Relaxed structures: I4/mmm HfH2(112) on P41212 SiO2(001)

3 cells of HfH2(112) on 2 of SiO2(001), with [1-10] along [100]; the film is strained by +1.5% and +1.5% in the plane and −1.7% along its normal. The learned potential PET-MAD placed the film on the substrate, for up to three pairs of terminations. DFT then relaxed up to 6 Å on each side of the interface, with the rest of the substrate held and the rest of the film rigid, and the same atoms of each slab alone.

The interface (42 H, 21 Hf, 44 O and 22 Si atoms), relaxed in r2SCAN+rVV10:
129
Lattice="4.9536 0 0 0 9.9073 0 0 0 43.2" pbc="T T F"
O 3.043 1.301 6.525
O 3.043 6.255 6.525
Si 1.907 0.943 7.45
Si 1.907 5.896 7.45
O 1.261 4.457 7.75
O 1.261 9.41 7.75
O 1.221 1.936 8.522
O 1.221 6.889 8.522
Si 1.504 3.454 8.997
Si 1.504 8.407 8.997
O 3.039 3.633 9.469
O 3.039 8.587 9.469
O 0.56 3.786 10.258
O 0.56 8.74 10.258
Si 3.986 3.989 10.725
Si 3.986 8.943 10.725
O 3.769 0.571 11.168
O 3.769 5.525 11.168
O 3.651 3.046 11.989
O 3.651 7.999 11.989
Si 3.441 1.513 12.439
Si 3.441 6.466 12.439
O 1.908 1.303 12.889
O 1.908 6.256 12.889
O 4.385 1.174 13.703
O 4.385 6.128 13.703
Si 0.964 0.964 14.153
Si 0.964 5.918 14.153
O 1.174 4.385 14.603
O 1.174 9.338 14.603
O 1.302 1.908 15.417
O 1.302 6.862 15.417
Si 1.513 3.441 15.867
Si 1.513 8.395 15.867
O 3.046 3.651 16.317
O 3.046 8.605 16.317
O 0.569 3.779 17.131
O 0.569 8.733 17.131
Si 3.989 3.989 17.581
Si 3.989 8.943 17.581
O 3.779 0.569 18.03
O 3.779 5.523 18.03
O 3.651 3.046 18.845
O 3.651 7.999 18.845
Si 3.441 1.513 19.294
Si 3.441 6.466 19.294
O 1.849 6.317 19.564
O 1.966 1.202 19.865
O 4.45 1.191 20.554
O 4.316 6.135 20.579
Si 0.94 5.904 20.819
Si 0.991 0.995 21.148
O 1.14 4.332 21.093
O 1.159 9.438 21.844
O 1.343 6.785 22.084
O 1.36 2.079 22.316
Si 1.532 3.675 22.514
O 3.033 4.193 22.844
Si 1.468 8.197 22.846
O 2.989 8.228 23.386
O 0.577 4.274 23.678
Si 3.989 4.426 24.127
O 0.482 8.104 24.123
Si 3.921 7.804 24.664
O 3.806 5.961 24.84
O 3.619 3.268 25.17
H 2.434 0.927 26.885
H 4.775 0.929 26.883
Hf 3.601 2.661 27.035
H 2.398 4.33 27.027
H 4.809 4.325 27.035
H 2.352 7.555 27.009
H 4.861 7.552 27.035
Hf 3.611 5.994 27.088
Hf 3.61 9.123 27.131
Hf 1.123 0.942 28.468
Hf 1.129 4.232 28.54
H 2.336 2.582 28.623
H 4.864 2.583 28.62
H 2.354 5.881 28.645
H 4.851 5.88 28.644
Hf 1.132 7.531 28.587
H 2.302 9.189 28.622
H 4.9 9.187 28.625
H 2.343 0.854 30.195
H 4.861 0.855 30.196
H 2.373 4.142 30.223
H 4.832 4.141 30.223
H 2.379 7.457 30.243
H 4.829 7.458 30.24
Hf 3.602 2.505 30.266
Hf 3.604 5.801 30.296
Hf 3.602 9.13 30.256
Hf 1.126 0.732 31.838
H 2.343 2.383 31.838
H 4.861 2.382 31.838
Hf 1.126 4.034 31.838
H 2.343 5.686 31.838
H 4.861 5.685 31.838
Hf 1.126 7.337 31.838
H 2.343 8.988 31.838
H 4.861 8.987 31.838
H 2.349 0.614 33.441
H 4.859 0.615 33.442
Hf 3.604 2.257 33.396
H 2.349 3.917 33.441
H 4.859 3.917 33.442
Hf 3.604 5.56 33.396
H 2.349 7.219 33.441
H 4.859 7.22 33.442
Hf 3.604 8.862 33.396
H 0.004 2.189 34.941
H 2.254 2.188 34.939
H 0.004 5.492 34.941
H 2.254 5.49 34.939
H 0.004 8.794 34.941
H 2.254 8.792 34.939
Hf 1.13 0.542 35.123
Hf 1.13 3.844 35.123
Hf 1.13 7.146 35.123
Hf 3.605 2.128 36.294
Hf 3.605 5.431 36.294
Hf 3.605 8.733 36.294
H 2.429 0.486 36.725
H 4.787 0.49 36.725
H 2.429 3.788 36.725
H 4.787 3.792 36.725
H 2.429 7.091 36.725
H 4.787 7.094 36.725

The strained slab of I4/mmm HfH2(112) alone (42 H and 21 Hf atoms), relaxed in r2SCAN+rVV10:
63
Lattice="4.9536 0 0 0 9.9073 0 0 0 23.04" pbc="T T F"
H 2.433 0.937 6.633
H 4.757 0.937 6.634
H 2.433 4.239 6.633
H 4.757 4.239 6.634
H 2.433 7.542 6.633
H 4.757 7.542 6.634
Hf 3.595 2.596 6.994
Hf 3.595 5.899 6.994
Hf 3.595 9.201 6.994
Hf 1.118 0.907 8.202
Hf 1.118 4.209 8.202
Hf 1.118 7.511 8.202
H 2.28 2.557 8.385
H 4.91 2.557 8.384
H 2.28 5.859 8.385
H 4.91 5.859 8.384
H 2.28 9.162 8.385
H 4.91 9.162 8.384
H 2.334 0.847 9.916
H 4.855 0.847 9.916
H 2.334 4.149 9.916
H 4.855 4.149 9.916
H 2.334 7.452 9.916
H 4.855 7.452 9.916
Hf 3.595 2.498 9.954
Hf 3.595 5.801 9.954
Hf 3.595 9.103 9.954
Hf 1.118 0.777 11.526
H 2.335 2.428 11.526
H 4.853 2.428 11.527
Hf 1.118 4.08 11.526
H 2.335 5.731 11.526
H 4.853 5.73 11.527
Hf 1.118 7.382 11.526
H 2.335 9.033 11.526
H 4.853 9.033 11.527
H 2.341 0.659 13.129
H 4.851 0.66 13.131
Hf 3.596 2.303 13.084
H 2.341 3.962 13.129
H 4.851 3.963 13.131
Hf 3.596 5.605 13.084
H 2.341 7.264 13.129
H 4.851 7.265 13.131
Hf 3.596 8.907 13.084
H 2.246 2.233 14.627
H 4.95 2.234 14.629
H 2.246 5.535 14.627
H 4.95 5.537 14.629
H 2.246 8.838 14.627
H 4.95 8.839 14.629
Hf 1.122 0.587 14.811
Hf 1.122 3.889 14.811
Hf 1.122 7.192 14.811
Hf 3.597 2.173 15.982
Hf 3.597 5.476 15.982
Hf 3.597 8.778 15.982
H 2.421 0.531 16.414
H 4.778 0.535 16.413
H 2.421 3.834 16.414
H 4.778 3.837 16.413
H 2.421 7.136 16.414
H 4.778 7.14 16.413

The interface (42 H, 21 Hf, 44 O and 22 Si atoms), relaxed in r2SCAN+rVV10:
129
Lattice="4.9536 0 0 0 9.9073 0 0 0 43.2" pbc="T T F"
O 4.165 1.311 6.791
O 4.165 6.264 6.791
Si 0.475 0.944 7.536
Si 0.475 5.897 7.536
O 1.103 4.433 7.703
O 1.103 9.386 7.703
O 1.343 1.916 8.472
O 1.343 6.87 8.472
Si 1.529 3.457 8.922
Si 1.529 8.41 8.922
O 3.064 3.669 9.359
O 3.064 8.622 9.359
O 0.587 3.775 10.201
O 0.587 8.728 10.201
Si 4 3.99 10.634
Si 4 8.944 10.634
O 3.791 0.576 11.072
O 3.791 5.53 11.072
O 3.651 3.046 11.892
O 3.651 7.999 11.892
Si 3.441 1.513 12.342
Si 3.441 6.466 12.342
O 1.908 1.303 12.791
O 1.908 6.256 12.791
O 4.385 1.174 13.606
O 4.385 6.128 13.606
Si 0.964 0.964 14.056
Si 0.964 5.918 14.056
O 1.174 4.385 14.505
O 1.174 9.338 14.505
O 1.302 1.908 15.319
O 1.302 6.862 15.319
Si 1.513 3.441 15.769
Si 1.513 8.395 15.769
O 3.046 3.651 16.219
O 3.046 8.605 16.219
O 0.569 3.779 17.033
O 0.569 8.733 17.033
Si 3.989 3.989 17.483
Si 3.989 8.943 17.483
O 3.779 0.569 17.933
O 3.779 5.523 17.933
O 3.651 3.046 18.747
O 3.651 7.999 18.747
Si 3.441 1.513 19.197
Si 3.441 6.466 19.197
O 1.888 6.26 19.59
O 1.916 1.301 19.677
O 4.394 1.174 20.463
O 4.364 6.11 20.464
Si 0.958 5.872 20.848
Si 0.968 0.979 20.945
O 1.175 4.33 21.254
O 1.179 9.345 21.4
O 1.322 6.797 22.114
O 1.297 1.928 22.215
Si 1.489 3.491 22.604
Si 1.555 8.315 22.578
O 3.113 8.471 22.983
O 3.006 3.779 23.075
O 0.523 3.944 23.814
O 0.646 8.576 23.896
Si 4.03 8.755 24.282
Si 3.948 4.166 24.354
O 3.784 5.817 24.694
O 3.797 0.4 24.786
Hf 3.703 6.735 26.392
Hf 3.654 0.01 26.69
H 2.438 1.716 26.714
H 4.873 1.723 26.738
H 2.448 4.987 26.718
H 4.885 4.963 26.742
H 0.001 8.331 26.693
H 2.383 8.309 26.657
Hf 3.662 3.36 26.935
Hf 1.191 5.054 28.235
H 2.468 6.665 28.242
H 4.865 6.664 28.247
Hf 1.19 8.282 28.239
Hf 1.179 1.674 28.273
H 2.399 0.018 28.36
H 4.909 0.015 28.355
H 0.023 3.355 28.414
H 2.332 3.353 28.416
H 2.421 4.946 29.947
H 4.902 4.944 29.944
H 2.427 8.231 29.94
H 4.899 8.234 29.935
H 2.422 1.628 29.962
H 4.896 1.629 29.962
Hf 3.658 3.316 30.009
Hf 3.663 6.606 29.964
Hf 3.659 9.894 30.009
Hf 1.183 1.53 31.565
H 2.401 3.181 31.565
H 4.918 3.181 31.565
Hf 1.183 4.832 31.565
H 2.401 6.484 31.565
H 4.918 6.483 31.565
Hf 1.183 8.135 31.565
H 2.401 9.786 31.565
H 4.918 9.786 31.565
Hf 3.661 3.055 33.123
Hf 3.661 6.358 33.123
Hf 3.661 9.66 33.123
H 2.406 1.412 33.168
H 4.916 1.413 33.169
H 2.406 4.715 33.168
H 4.916 4.716 33.169
H 2.406 8.017 33.168
H 4.916 8.018 33.169
H 0.061 2.987 34.667
H 2.312 2.986 34.666
H 0.061 6.29 34.667
H 2.312 6.288 34.666
H 0.061 9.592 34.667
H 2.312 9.591 34.666
Hf 1.187 1.34 34.85
Hf 1.187 4.642 34.85
Hf 1.187 7.945 34.85
Hf 3.662 2.926 36.02
Hf 3.662 6.229 36.02
Hf 3.662 9.531 36.02
H 2.486 1.284 36.452
H 4.844 1.288 36.452
H 2.486 4.587 36.452
H 4.844 4.59 36.452
H 2.486 7.889 36.452
H 4.844 7.893 36.452
